Relaxed structures: amorphous SiO2/HfO2 with an oxide layer of 50% Nd and 50% Rb

Each slab has the added oxide between SiO2 below and HfO2 above. Learned potentials melted, quenched and relaxed it. DFT then relaxed only its middle, for up to 12 steps.

A slab (Hf24Nd4O104Rb4Si24), relaxed in r2SCAN:
160
Lattice="10.5 0 0 0 10.5 0 0 0 29" pbc="T T F"
O 8.124 0.929 5.014
O 9.106 3.44 5.215
O 7.974 6.078 5.158
O 7.489 8.835 5.231
O 5.513 0.102 5.328
O 0.269 1.223 5.286
Si 9.298 1.867 5.652
Si 7.098 10.354 5.676
O 2.879 0.58 5.827
O 4.642 2.486 5.919
Si 8.251 4.642 5.937
Si 7.268 7.373 5.912
O 5.643 7.14 5.952
O 6.774 4.021 6.137
O 1.047 9.253 6.091
Si 1.318 0.357 6.207
Si 4.408 0.924 6.211
O 4.247 4.987 6.174
O 2.831 7.26 6.271
Si 5.257 3.793 6.606
Si 4.265 6.544 6.594
Si 1.547 7.996 6.997
O 7.22 0.104 7.288
O 9.171 1.807 7.273
O 9.016 5.047 7.326
O 0.276 7.023 7.28
O 8.074 7.434 7.345
O 1.049 0.831 7.744
O 4.71 0.629 7.801
Si 9.333 6.546 7.9
O 5.75 8.758 8.104
O 5.366 3.629 8.218
O 4.401 6.579 8.216
Si 6.03 10.327 8.342
Si 10.263 1.562 8.425
O 2.059 8.61 8.405
O 0.239 3.079 8.825
O 2.837 3.448 8.778
Si 5.179 7.617 9.124
Si 4.306 3.39 9.465
O 9.61 6.679 9.495
Si 1.466 3.742 9.639
O 9.587 0.9 9.736
O 6.509 0.032 9.84
O 1.298 5.346 9.801
Rb 7.724 4.069 9.894
O 6.376 6.907 9.919
Si 2.562 8.733 9.931
O 4.414 1.922 10.162
O 4.059 8.14 10.165
O 2.836 10.258 10.44
Si 0.453 6.553 10.483
O 4.588 4.493 10.592
O 1.398 7.884 10.677
O 1.491 3.062 11.088
Si 3.848 0.811 11.186
Si 9.318 1.212 11.361
Si 6.633 10.143 11.418
Si 6.586 6.995 11.543
O 8.878 2.66 11.774
O 7.948 6.192 11.78
O 8.084 0.199 11.861
O 6.582 8.591 11.851
O 5.184 0.234 11.978
O 10.496 6.247 11.976
O 0.28 0.877 12.071
Si 4.895 4.654 12.248
O 5.404 6.239 12.325
O 2.93 1.429 12.371
Si 1.376 2.08 12.377
O 6.015 3.551 12.615
Si 9.147 6.305 12.916
O 3.627 4.417 13.171
O 1.124 2.782 13.771
O 8.891 7.619 13.768
O 9.169 5.068 13.923
Nd 7.868 3.132 14.039
Nd 4.194 2.474 14.354
Rb 0.609 9.105 14.601
Rb 4.804 9.333 14.748
Rb 1.758 5.689 15.043
O 2.508 0.755 15.059
O 6.166 1.954 15.226
O 6.854 4.594 15.421
Hf 1.333 2.087 15.74
Nd 8.062 6.489 15.725
O 2.812 8.049 16.045
O 9.802 2.544 16.114
O 2.87 3.289 16.143
O 6.47 7.982 16.406
O 9.905 7.448 16.648
Nd 6.383 3.253 17.2
O 1.3 1.906 17.808
O 8.429 4.615 17.803
Hf 2.875 8.592 17.816
O 4.525 4.655 17.922
O 1.098 9.778 17.894
O 4.588 9.873 17.859
O 1.03 4.4 18.036
Hf 9.805 3.033 18.073
O 4.644 2.06 18.228
Hf 6.201 8.569 18.183
O 8.221 9.346 18.23
O 7.931 1.915 18.308
Hf 2.966 3.287 18.289
Hf 10.133 8.367 18.298
O 1.53 7.321 18.71
O 4.372 7.489 18.741
O 6.725 6.859 19.165
Hf 8.306 0.401 19.53
Hf 1.193 0.603 19.507
Hf 4.445 0.572 19.523
Hf 4.838 5.734 19.507
O 9.685 6.839 19.547
O 9.991 1.678 19.617
Hf 8.151 5.508 19.574
Hf 0.967 5.655 19.565
O 2.783 1.881 19.85
O 2.907 4.743 19.95
O 6.335 10.106 19.927
O 6.411 4.438 20.04
O 2.881 9.791 19.969
O 9.856 4.337 20.056
O 10.005 9.719 20.058
O 1.145 0.426 21.682
O 4.645 0.433 21.679
O 8.145 0.433 21.681
O 1.149 5.676 21.686
O 4.646 5.684 21.683
O 8.144 5.685 21.686
O 1.147 3.15 21.876
O 4.646 3.158 21.879
O 8.149 3.159 21.874
O 1.145 8.4 21.867
O 4.646 8.407 21.881
O 8.145 8.407 21.879
Hf 2.896 4.271 22.169
Hf 6.397 4.276 22.164
Hf 9.899 4.274 22.168
Hf 2.894 9.52 22.16
Hf 6.395 9.524 22.166
Hf 9.896 9.522 22.162
Hf 1.145 1.682 23.267
Hf 4.644 1.685 23.265
Hf 8.146 1.689 23.263
Hf 1.146 6.937 23.265
Hf 4.645 6.935 23.27
Hf 8.145 6.939 23.27
O 2.894 0.39 23.632
O 6.393 0.395 23.636
O 9.894 0.392 23.634
O 2.898 5.643 23.64
O 6.394 5.644 23.638
O 9.896 5.645 23.639
O 2.893 2.832 23.697
O 6.398 2.835 23.689
O 9.896 2.834 23.694
O 2.89 8.085 23.692
O 6.396 8.086 23.698
O 9.899 8.087 23.69

A slab (Hf24Nd4O104Rb4Si24), relaxed in r2SCAN:
160
Lattice="10.5 0 0 0 10.5 0 0 0 29" pbc="T T F"
O 7.371 4.934 5.043
O 4.651 5.591 5.015
O 6.246 7.569 5.23
O 1.428 1.684 5.29
O 9.384 2.866 5.285
O 2.756 3.813 5.251
Si 6.162 5.963 5.532
O 9.777 0.232 5.555
O 4.251 1.66 5.717
Si 3.29 5.213 5.834
O 2.093 6.323 5.846
Si 10.389 1.69 5.859
Si 2.782 2.344 5.939
O 6.855 2.518 5.895
Si 8.045 3.649 5.872
O 6.211 10.37 5.856
O 8.3 8.687 6.003
O 0.492 8.458 6.193
Si 6.706 8.83 6.176
Si 5.757 1.38 6.33
Si 9.676 9.382 6.439
Si 1.117 7.121 6.885
O 6.214 5.723 7.138
O 8.59 4.231 7.312
O 3.717 4.89 7.364
O 10.267 6.33 7.371
O 10.495 1.789 7.49
O 2.528 2.356 7.558
O 6.161 8.542 7.673
O 5.701 1.542 7.943
O 9.468 9.701 8.009
Si 9.78 4.975 8.137
O 0.676 4.146 8.175
Si 5.046 5.304 8.17
O 2.06 7.514 8.156
Si 1.121 2.605 8.332
O 3.868 9.198 8.601
Si 5.169 8.262 8.918
O 4.789 6.652 9.023
O 5.371 3.979 9.06
O 1.374 9.918 9.084
Si 6.085 2.504 9.219
Si 2.444 8.699 9.183
Si 10.257 9.828 9.406
O 9.185 5.499 9.531
O 7.643 2.87 9.578
O 1.325 2.247 9.885
O 9.728 0.709 10.036
O 10.134 8.558 10.387
O 5.576 8.694 10.388
O 5.626 1.685 10.535
Rb 2.263 5.151 10.559
O 2.652 8.148 10.667
Si 0.143 1.698 10.937
Si 8.573 6.073 10.934
O 7.63 7.374 10.882
Si 8.191 3.242 11.079
O 9.802 3.084 11.168
Rb 3.288 0.619 11.253
O 7.253 10.182 11.396
O 7.81 4.76 11.529
Si 6.728 8.616 11.558
Si 6.497 1.047 11.829
O 9.826 6.478 11.877
Si 10.133 8.098 11.981
O 0.748 0.95 12.159
O 7.594 2.213 12.16
Si 2.723 7.91 12.353
O 3.096 6.425 12.668
O 1.103 8.223 12.665
O 9.233 8.982 12.916
O 5.485 0.896 13.034
O 6.224 8.313 13.02
O 3.405 9.142 13.103
Nd 0.431 10.156 14.11
Nd 5.116 9.796 14.509
O 1.065 1.807 14.728
Rb 7.406 6.57 14.929
Rb 2.512 5.325 15.117
O 9.009 0.724 15.265
Nd 9.527 3.138 15.365
O 10.099 5.558 15.734
O 3.184 10.432 15.705
O 9.761 8.868 15.901
O 7.085 9.366 16.07
Si 8.593 9.998 16.226
Hf 2.113 1.531 16.346
O 7.503 3.585 16.278
O 3.349 3.009 16.666
O 1.727 7.516 16.696
Hf 10.315 7.134 16.894
O 0.355 2.656 17.087
Nd 3.224 8.896 17.735
O 1.653 0.217 17.867
O 8.383 7.553 17.892
O 5.324 7.671 17.867
O 8.569 10.352 17.858
Hf 7.053 3.869 18.137
O 5.247 5.034 18.053
O 5.234 10.292 18.08
O 8.866 5.004 18.213
Hf 6.831 8.911 18.283
O 1.758 4.573 18.437
Hf 3.746 3.687 18.49
Hf 10.327 3.641 18.727
O 5.583 2.59 18.814
O 8.421 2.558 18.926
O 0.156 7.096 18.99
O 3.215 2.05 19.519
O 3.295 7.322 19.495
Hf 5.203 6.424 19.581
Hf 8.636 6.431 19.644
Hf 8.897 0.78 19.679
Hf 5.039 0.876 19.679
Hf 1.669 0.712 19.777
Hf 1.745 6.103 19.75
O 0.167 2.067 19.883
O 6.892 7.636 19.939
O 7.002 5.066 20.053
O 6.998 10.413 20.067
O 3.614 4.913 20.209
O 3.415 10.097 20.168
O 10.464 10.061 20.209
O 10.427 4.977 20.302
O 1.729 0.871 21.848
O 5.223 0.869 21.842
O 8.732 0.872 21.84
O 1.729 6.119 21.844
O 5.226 6.12 21.844
O 8.73 6.123 21.842
O 1.727 3.597 22.038
O 5.224 3.598 22.033
O 8.726 3.6 22.035
O 1.729 8.846 22.036
O 5.225 8.848 22.04
O 8.729 8.852 22.036
Hf 3.476 4.718 22.329
Hf 6.976 4.717 22.327
Hf 10.476 4.717 22.328
Hf 3.477 9.967 22.333
Hf 6.977 9.966 22.327
Hf 10.48 9.968 22.329
Hf 1.726 2.133 23.429
Hf 5.225 2.132 23.423
Hf 8.726 2.131 23.422
Hf 1.727 7.382 23.427
Hf 5.227 7.381 23.428
Hf 8.728 7.384 23.424
O 3.478 0.843 23.802
O 6.978 0.842 23.793
O 10.477 0.843 23.799
O 6.974 3.282 23.849
O 3.476 6.092 23.799
O 6.978 6.093 23.796
O 10.477 6.094 23.796
O 3.477 3.285 23.855
O 10.474 3.284 23.853
O 3.475 8.534 23.86
O 6.977 8.533 23.853
O 10.478 8.535 23.854

A slab (Hf24Nd4O104Rb4Si24), relaxed in r2SCAN:
160
Lattice="10.5 0 0 0 10.5 0 0 0 30" pbc="T T F"
O 0.847 8.879 5.383
O 0.932 1.259 5.599
O 0.265 6.257 5.71
O 2.784 7.264 5.726
Si 1.23 7.497 6.154
Si 0.783 10.255 6.235
O 1.045 3.868 6.304
O 5.348 8.243 6.336
O 8.918 4.305 6.373
O 4.71 5.647 6.464
Si 10.377 4.962 6.617
Si 4.135 7.156 6.583
Si 1.398 2.364 6.728
O 9.794 10.191 6.831
O 8.168 1.87 6.954
O 2.973 2.084 7.03
O 4.761 0.127 7.12
O 6.418 3.913 7.151
Si 7.937 3.423 7.327
O 7.31 9.97 7.336
O 2.071 10.156 7.253
Si 5.804 9.42 7.404
Si 8.584 0.428 7.578
Si 3.33 0.616 7.659
Si 5.347 4.935 7.779
O 1.03 7.616 7.783
O 0.608 2.029 8.109
O 3.703 7.353 8.142
O 10.328 5.417 8.18
O 4.253 4.157 8.688
O 5.888 6.121 8.801
O 8.192 3.64 8.901
Si 0.256 6.779 8.948
O 5.713 8.797 8.908
O 9.165 0.664 9.1
Si 4.938 7.411 9.198
O 3.46 0.611 9.267
Si 0.011 1.525 9.528
O 9.357 7.111 9.742
O 1.351 6.961 10.131
Si 3.918 3.874 10.231
O 2.642 2.857 10.301
O 1.133 0.764 10.409
O 10.072 2.812 10.437
Si 8.569 3.448 10.45
Si 2.712 1.244 10.578
O 4.492 7.431 10.74
O 5.246 3.356 10.917
O 3.311 5.141 11.039
O 8.488 4.908 11.111
Si 8.972 6.442 11.191
O 7.775 2.393 11.444
Rb 5.866 9.627 11.649
Si 1.097 7.351 11.692
O 3.494 0.993 11.94
Si 3.879 6.402 11.902
O 7.902 7.436 11.871
O 0.538 8.84 11.983
O 8.998 0.065 12.145
O 10.351 6.359 12.105
O 2.477 7.086 12.463
Si 8.312 1.446 12.691
Nd 5.219 2.425 12.881
Rb 1.161 3.87 12.87
O 4.893 6.039 13.024
Si 10.048 9.617 13.002
Si 7.84 7.573 13.529
O 6.995 1.12 13.562
O 9.374 2.262 13.609
O 9.167 8.565 13.904
O 0.36 0.087 13.985
O 6.599 8.439 14.057
O 7.917 6.147 14.198
O 5.65 3.562 14.706
Si 10.286 1.408 14.812
Nd 5.717 5.987 15.245
O 0.904 2.383 15.278
O 9.096 0.914 15.797
O 3.545 6.182 15.857
Nd 7.463 9.648 15.942
Nd 7.364 2.666 15.973
Rb 3.382 2.558 16.242
Rb 9.641 5.862 16.16
O 6.241 0.884 16.735
O 6.626 7.696 16.845
Si 2.368 6.265 16.903
O 1.277 7.489 16.861
O 6.862 4.668 16.983
O 1.62 4.799 17.053
O 7.572 2.532 18.53
O 2.837 6.561 18.469
O 7.591 9.708 18.469
O 2.301 2.464 18.686
O 10.305 2.578 18.708
O 5.018 2.656 18.655
Hf 6.266 8.012 18.749
O 5.037 9.642 18.712
O 10.327 9.649 18.704
O 2.322 9.739 18.669
Hf 6.309 4.261 18.848
O 0.024 6.081 18.828
O 5.419 6.117 18.843
Hf 6.316 0.862 18.872
Hf 1.096 4.193 18.906
Hf 1.199 7.993 18.89
Hf 1.127 0.84 19.158
O 7.906 7.65 19.913
O 7.908 4.548 20.046
Hf 8.929 9.587 20.122
Hf 3.71 2.632 20.225
Hf 8.915 2.602 20.16
O 2.61 4.481 20.201
Hf 3.867 6.194 20.213
Hf 3.686 9.626 20.244
Hf 9.203 6.123 20.303
O 7.805 0.84 20.374
O 2.553 7.889 20.47
O 2.527 0.872 20.608
O 5.074 0.92 20.62
O 10.294 0.87 20.685
O 5.087 4.331 20.684
O 10.351 4.296 20.699
O 5.103 7.925 20.668
O 10.332 7.928 20.675
O 3.931 2.636 22.339
O 9.178 2.635 22.336
O 3.926 6.128 22.341
O 9.176 6.128 22.343
O 3.93 9.627 22.343
O 9.178 9.625 22.341
O 1.204 2.631 22.536
O 6.455 2.63 22.531
O 1.202 6.13 22.545
O 6.453 6.129 22.538
O 1.204 9.627 22.539
O 6.454 9.628 22.536
Hf 0.092 0.88 22.823
Hf 5.342 0.88 22.825
Hf 0.089 4.379 22.828
Hf 5.338 4.379 22.824
Hf 0.089 7.879 22.831
Hf 5.339 7.877 22.825
Hf 2.676 2.63 23.923
Hf 7.926 2.63 23.92
Hf 2.675 6.128 23.928
Hf 7.924 6.128 23.926
Hf 2.675 9.628 23.927
Hf 7.924 9.628 23.924
O 1.529 0.88 24.349
O 3.969 0.881 24.295
O 6.779 0.881 24.349
O 9.218 0.882 24.29
O 3.967 4.379 24.298
O 6.777 4.378 24.349
O 9.218 4.378 24.3
O 3.966 7.878 24.296
O 9.216 7.879 24.301
O 1.526 4.378 24.355
O 1.526 7.881 24.359
O 6.776 7.88 24.352
